Relaxed surfaces of AlLi2ScS4 (C2)

Miller indices refer to the conventional cell with roughly a = 7.5 Å, b = 7.4 Å, c = 6.3 Å, beta = 126.6°. A slab's termination, or an adsorbate's site, needn't be the most stable one. Unless it was free, the lattice is the bulk crystal's, which may come from another functional.

A (110) slab (3 Al, 6 Li, 12 S and 3 Sc atoms), relaxed in r2SCAN with the first 8 atoms held:
24
Lattice="5.227 0 0 2.5985 5.7372 0 0 0 27.7435" pbc="T T F"
Li 2.689 4.418 12.104
S 5.281 4.674 12.211
S 5.282 0.992 13.299
Al 3.022 0.811 13.551
S 2.68 2.992 14.287
Sc 5.299 3.236 14.418
S 5.324 5.477 15.543
Li 2.749 5.481 15.639
S 2.673 1.416 7.587
Li 5.337 1.231 7.66
S 5.261 3.323 8.799
Al 3.034 3.085 9.06
S 2.646 5.308 9.541
Sc 5.259 5.654 9.6
S 2.691 2.028 11.048
Li 5.376 2.195 11.015
Li 2.69 1.971 16.652
S 5.293 2.281 16.973
S 2.667 4.144 18.255
Al 5.651 3.945 18.601
Sc 5.294 0.796 18.92
S 2.681 0.405 19.117
Li 2.8 2.639 20.23
S 5.373 2.711 20.487

A (100) slab (4 Al, 8 Li, 16 S and 4 Sc atoms), relaxed in r2SCAN with the first 12 atoms held:
32
Lattice="6.2982 0 0 0 7.409 0 0 0 26.7569" pbc="T T F"
Sc 0.993 1.795 11.883
Al 4.142 3.175 11.883
Li 0.993 5.478 11.883
Li 4.142 7.26 11.883
S 5.988 3.656 13.217
S 3.044 1.79 13.325
S 3.083 5.494 13.432
S 0.139 7.36 13.54
Li 5.134 1.773 14.874
Li 1.985 3.556 14.874
Sc 5.134 5.499 14.874
Al 1.985 6.88 14.874
S 1.068 4.947 7.538
S 4.452 7.17 7.583
Al 6.17 6.387 8.742
Sc 2.996 5.633 8.889
Li 3.363 1.416 8.998
Li 0.125 3.523 9.254
S 1.627 7.365 10.036
S 5.041 5.314 10.415
S 5.206 1.755 10.489
S 2.281 3.562 10.503
S 1.085 1.609 16.342
S 0.921 5.46 16.268
S 3.846 7.266 16.254
S 4.5 3.66 16.721
Li 6.002 7.227 17.503
Li 2.764 5.121 17.759
Sc 3.131 1.929 17.868
Al 6.255 2.682 18.015
S 5.059 1.243 19.219
S 1.675 3.466 19.174

A (22-1) slab (4 Al, 8 Li, 16 S and 4 Sc atoms), relaxed in r2SCAN with the first 16 atoms held:
32
Lattice="5.227 0 0 -0.0059 10.2177 0 0 0 23.0926" pbc="T T F"
S 2.635 0.047 10.109
S 0.033 2.278 10.077
Sc 2.653 2.554 10.083
Li 0.103 5.109 10.147
S 2.677 5.061 10.063
Li 2.665 7.663 10.098
S 0.03 7.94 10.077
Al 0.375 0 10.416
Li 0.067 2.556 12.712
S 2.659 2.833 12.69
S 0.03 5.158 12.723
S 2.656 7.388 12.69
Sc 0.048 7.665 12.696
S 0.073 10.172 12.677
Li 2.731 0.002 12.761
Al 2.998 5.111 13.029
S 2.653 7.273 7.277
Li 2.718 0.17 7.548
Li 0.091 2.495 7.528
S 2.673 2.814 7.533
S 0.041 5.187 7.546
S 0.088 10.127 7.491
Sc 0.052 7.718 7.558
Al 3.043 5.057 7.823
Al 0.451 10.176 14.977
Sc 2.674 2.545 15.129
Li 0.181 5.392 15.2
Li 2.715 7.726 15.187
S 2.676 0.065 15.28
S 0.057 7.976 15.295
S 2.747 5.034 15.354
S 0.054 2.153 15.496

A (001) slab (6 Al, 12 Li, 24 S and 6 Sc atoms), relaxed in r2SCAN with the first 16 atoms held:
48
Lattice="7.375 0 0 0 7.409 0 0 0 27.996" pbc="T T F"
S 5.559 1.79 12.559
Al 7.371 3.175 12.606
Li 3.683 3.556 12.606
S 1.872 5.494 12.559
Al 3.683 6.88 12.606
Li 7.371 7.26 12.606
S 1.807 1.79 12.654
S 5.495 5.494 12.654
S 7.369 3.656 14.884
S 3.681 7.36 14.884
Sc 1.838 1.795 15.161
Li 5.525 1.773 15.161
Li 1.838 5.478 15.161
Sc 5.525 5.499 15.161
S 3.681 3.656 15.437
S 7.369 7.36 15.437
S 2.803 2.331 6.417
Li 3.26 7.382 6.827
Li 0.828 3.475 6.911
S 5.095 5.571 7.12
S 1.369 5.878 7.422
S 6.205 1.807 7.543
Al 4.363 3.369 7.48
Al 6.793 6.886 7.832
S 3.733 3.577 9.722
Sc 1.82 5.525 9.965
Sc 5.582 1.776 10.078
S 7.223 7.217 10.056
Li 1.905 1.79 10.151
Li 5.426 5.383 10.182
S 0.041 3.629 10.344
S 3.652 7.351 10.311
S 1.862 1.798 17.664
Al 3.66 3.193 17.721
S 5.551 5.502 17.664
Al 7.348 6.898 17.721
S 5.498 1.804 17.758
S 1.811 5.51 17.757
Li 7.372 3.58 18.006
Li 3.687 7.284 18.005
S 3.675 3.638 20.024
S 7.364 7.342 20.024
Li 1.816 1.764 20.17
Sc 5.538 1.79 20.169
Sc 1.851 5.496 20.169
Li 5.507 5.465 20.17
S 7.368 3.63 20.561
S 3.681 7.334 20.561
